Relaxed surfaces of Pt5O4Al2 (R-3m)

Miller indices refer to the conventional cell with roughly a = 2.8 Å, c = 59.2 Å. A slab's termination, or an adsorbate's site, needn't be the most stable one. Unless it was free, the lattice is the bulk crystal's, which may come from another functional.

A (0001) slab (2 Al, 4 O and 5 Pt atoms), relaxed in r2SCAN:
11
Lattice="2.767 0 0 -1.3835 2.3963 0 0 0 31.5752" pbc="T T F"
Pt 0 0 7.161
Pt 0 0 9.677
O 0 0 11.808
Al 1.384 0.799 12.756
O 0 1.598 13.757
Pt 0 1.598 15.788
O 0 1.598 17.819
Al 0 0 18.819
O 1.384 0.799 19.768
Pt 1.384 0.799 21.899
Pt 1.384 0.799 24.415

A (01-15) slab (10 Al, 20 O and 25 Pt atoms), relaxed in r2SCAN:
55
Lattice="2.767 0 0 1.3835 20.1157 0 0 0 25.1658" pbc="T T F"
O 2.767 13.663 7.025
O 2.767 7.398 7.39
Al 1.384 12.732 7.659
Pt 2.767 15.707 7.655
Pt 2.767 9.384 7.833
Pt 2.767 0.438 8.004
Al 1.384 6.439 8.028
O 2.767 11.442 8.101
Pt 2.767 18.193 8.156
Pt 2.767 2.943 8.35
O 2.767 5.205 8.48
O 1.384 13.109 9.459
O 1.384 6.894 9.825
Al 2.767 11.992 9.98
Pt 1.384 15.206 9.951
Pt 1.384 8.883 10.225
Pt 1.384 0.06 10.26
Al 2.767 5.73 10.344
Pt 1.384 17.686 10.446
O 1.384 10.866 10.585
Pt 1.384 2.548 10.673
O 1.384 4.669 10.974
O 2.767 12.582 11.786
O 2.767 6.405 12.165
Pt 2.767 14.69 12.21
Al 1.384 11.508 12.399
Pt 1.384 19.713 12.482
Pt 2.767 8.393 12.583
Pt 2.767 17.188 12.684
Al 1.384 5.278 12.767
Pt 2.767 2.095 12.956
O 2.767 10.381 13
O 2.767 4.203 13.38
O 1.384 12.117 14.192
Pt 1.384 14.237 14.493
O 1.384 5.92 14.58
Pt 2.767 19.215 14.72
Al 2.767 11.055 14.822
Pt 1.384 7.902 14.941
Pt 1.384 16.725 14.906
Pt 1.384 1.579 15.215
Al 2.767 4.793 15.185
O 1.384 9.891 15.341
O 1.384 3.676 15.707
O 2.767 11.58 16.686
Pt 2.767 13.842 16.815
Pt 1.384 18.708 17.01
O 2.767 5.343 17.065
Al 1.384 10.346 17.137
Pt 2.767 16.348 17.162
Pt 2.767 7.402 17.333
Pt 2.767 1.078 17.511
Al 1.384 4.054 17.507
O 2.767 9.387 17.776
O 2.767 3.122 18.14

A (01-12) slab (10 Al, 20 O and 25 Pt atoms), relaxed in r2SCAN:
55
Lattice="2.767 0 0 0 19.7799 0 0 0 26.3158" pbc="T T F"
O 0 13.888 7.042
Pt 0 15.963 7.473
Al 1.384 13.048 7.794
Pt 0 18.467 7.766
O 0 7.742 8.094
Pt 0 9.761 8.329
O 0 11.83 8.387
Al 1.384 6.869 8.839
Pt 0 0.97 9.412
O 0 5.693 9.426
Pt 0 3.477 9.53
O 1.384 13.645 9.536
Pt 1.384 15.785 9.818
Pt 1.384 18.318 10.026
Al 0 12.599 10.188
O 1.384 7.517 10.573
Pt 1.384 9.538 10.763
O 1.384 11.547 10.912
Al 0 6.421 11.224
Pt 1.384 0.756 11.73
Pt 1.384 3.283 11.879
O 0 13.388 11.915
O 1.384 5.432 11.96
Pt 0 15.535 12.117
Pt 0 18.067 12.307
Al 1.384 12.388 12.641
O 0 7.288 12.955
Pt 0 9.309 13.158
O 0 11.33 13.361
Al 1.384 6.23 13.675
Pt 0 0.552 14.008
Pt 0 3.083 14.199
O 0 5.23 14.401
O 1.384 13.186 14.356
Pt 1.384 15.336 14.436
Pt 1.384 17.863 14.586
Al 0 12.198 15.092
O 1.384 7.072 15.404
Pt 1.384 9.081 15.553
O 1.384 11.101 15.743
Al 0 6.019 16.128
Pt 1.384 0.301 16.29
Pt 1.384 2.834 16.498
O 1.384 4.974 16.78
Pt 0 15.142 16.786
O 0 12.926 16.89
Pt 0 17.649 16.904
Al 1.384 11.749 17.477
O 0 6.789 17.929
Pt 0 8.858 17.986
O 0 10.877 18.222
Pt 0 0.152 18.549
Al 1.384 5.571 18.522
Pt 0 2.655 18.843
O 0 4.73 19.274

A (01-18) slab (10 Al, 20 O and 25 Pt atoms), relaxed in r2SCAN:
55
Lattice="2.767 0 0 0 20.725 0 0 0 25.65" pbc="T T F"
O 0 4.048 7.549
Pt 0 17.947 7.478
O 0 10.289 7.87
Al 1.384 3.043 8.088
Pt 0 20.362 8.051
Pt 0 5.972 8.214
O 0 1.759 8.394
Al 1.384 9.3 8.409
O 0 7.977 8.713
Pt 0 12.24 8.726
Pt 0 14.639 9.508
Pt 1.384 17.072 9.546
O 1.384 3.271 9.921
O 1.384 9.485 10.238
Al 0 2.057 10.324
Pt 1.384 19.541 10.266
Pt 1.384 5.207 10.54
Al 0 8.323 10.642
O 1.384 0.924 10.812
Pt 1.384 11.514 10.967
O 1.384 7.136 11.118
Pt 1.384 13.925 11.727
Pt 0 16.43 11.739
O 0 2.519 12.194
O 0 8.716 12.501
Pt 0 18.852 12.487
Al 1.384 1.322 12.662
Pt 0 4.452 12.825
Al 1.384 7.582 12.988
O 0 0.187 13.149
Pt 0 10.776 13.163
O 0 6.384 13.456
Pt 0 13.198 13.911
Pt 1.384 15.703 13.923
O 1.384 1.767 14.532
Pt 1.384 18.114 14.683
O 1.384 7.979 14.838
Al 0 0.58 15.008
Pt 1.384 3.696 15.11
Al 0 6.846 15.326
Pt 1.384 10.087 15.384
O 1.384 20.143 15.412
O 1.384 5.632 15.729
Pt 1.384 12.556 16.104
Pt 0 14.99 16.142
O 0 0.926 16.937
Pt 0 17.389 16.924
Al 1.384 20.328 17.241
O 0 7.145 17.256
Pt 0 2.931 17.436
Al 1.384 5.86 17.562
Pt 0 9.266 17.599
O 0 19.34 17.78
O 0 4.855 18.101
Pt 0 11.681 18.172
